Relaxed crystal structures

Mo2TeS3 (P3m1), relaxed in r2SCAN+D4:
{"group": "P3m1", "cell": {"a": 3.26, "c": 12.909}, "sites": [["Mo", "1a", 0, 0, 0], ["Mo", "1b", "1/3", "2/3", 0.4735], ["Te", "1a", 0, 0, 0.6231], ["S", "1a", 0, 0, 0.3577], ["S", "1b", "1/3", "2/3", 0.1185], ["S", "1b", "1/3", "2/3", 0.8818]]}

MoAs2Te2 (P3m1), relaxed in r2SCAN+D4:
{"group": "P3m1", "cell": {"a": 3.565, "c": 11.836}, "sites": [["Mo", "1a", 0, 0, 0], ["Te", "1b", "1/3", "2/3", 0.1509], ["Te", "1b", "1/3", "2/3", 0.8493], ["As", "1a", 0, 0, 0.4357], ["As", "1c", "2/3", "1/3", 0.5513]]}

MoAsTeSe (P-3m1), relaxed in r2SCAN+D4:
{"group": "P-3m1", "cell": {"a": 3.462, "c": 18.344}, "sites": [["Mo", "2d", "1/3", "2/3", 0.1982], ["Te", "2d", "1/3", "2/3", 0.9018], ["Se", "2d", "1/3", "2/3", 0.715], ["As", "2d", "1/3", "2/3", 0.4619]]}

Mo2BTeSe4 (P-3m1), relaxed in r2SCAN+D4:
{"group": "P-3m1", "cell": {"a": 3.377, "c": 33.785}, "sites": [["Mo", "2d", "1/3", "2/3", 0.0965], ["Mo", "2d", "1/3", "2/3", 0.7106], ["Se", "2d", "1/3", "2/3", 0.9518], ["Se", "2d", "1/3", "2/3", 0.8552], ["Se", "2d", "1/3", "2/3", 0.2411], ["Se", "2d", "1/3", "2/3", 0.3378], ["Te", "2d", "1/3", "2/3", 0.5564], ["B", "2c", 0, 0, 0.4753]]}

Mo2AsTeSe3 (P-3m1), relaxed in r2SCAN+D4:
{"group": "P-3m1", "cell": {"a": 3.397, "c": 31.765}, "sites": [["Mo", "2d", "1/3", "2/3", 0.8846], ["Mo", "2d", "1/3", "2/3", 0.6803], ["Te", "2d", "1/3", "2/3", 0.0568], ["Se", "2d", "1/3", "2/3", 0.1661], ["Se", "2c", 0, 0, 0.2685], ["Se", "2c", 0, 0, 0.3709], ["As", "2d", "1/3", "2/3", 0.4777]]}

Mo2BTeSe4 (P3m1), relaxed in r2SCAN+D4:
{"group": "P3m1", "cell": {"a": 3.358, "c": 33.956}, "sites": [["Se", "1c", "2/3", "1/3", 0], ["B", "1a", 0, 0, 0.0266], ["B", "1a", 0, 0, 0.0759], ["Te", "1b", "1/3", "2/3", 0.1074], ["Te", "1c", "2/3", "1/3", 0.2201], ["Mo", "1b", "1/3", "2/3", 0.2754], ["Se", "1c", "2/3", "1/3", 0.3232], ["Se", "1b", "1/3", "2/3", 0.4189], ["Mo", "1c", "2/3", "1/3", 0.4672], ["Se", "1b", "1/3", "2/3", 0.5155], ["Se", "1c", "2/3", "1/3", 0.6114], ["Mo", "1b", "1/3", "2/3", 0.6597], ["Se", "1c", "2/3", "1/3", 0.7079], ["Se", "1b", "1/3", "2/3", 0.8039], ["Mo", "1c", "2/3", "1/3", 0.8522], ["Se", "1b", "1/3", "2/3", 0.9005]]}

Mo2B2TeSe5 (P3m1), relaxed in r2SCAN+D4:
{"group": "P3m1", "cell": {"a": 3.354, "c": 20.434}, "sites": [["Se", "1c", "2/3", "1/3", 0], ["B", "1a", 0, 0, 0.0442], ["B", "1a", 0, 0, 0.1261], ["Te", "1b", "1/3", "2/3", 0.1785], ["Se", "1c", "2/3", "1/3", 0.3541], ["Mo", "1b", "1/3", "2/3", 0.4343], ["Se", "1c", "2/3", "1/3", 0.5146], ["Se", "1b", "1/3", "2/3", 0.6741], ["Mo", "1c", "2/3", "1/3", 0.7543], ["Se", "1b", "1/3", "2/3", 0.8346]]}
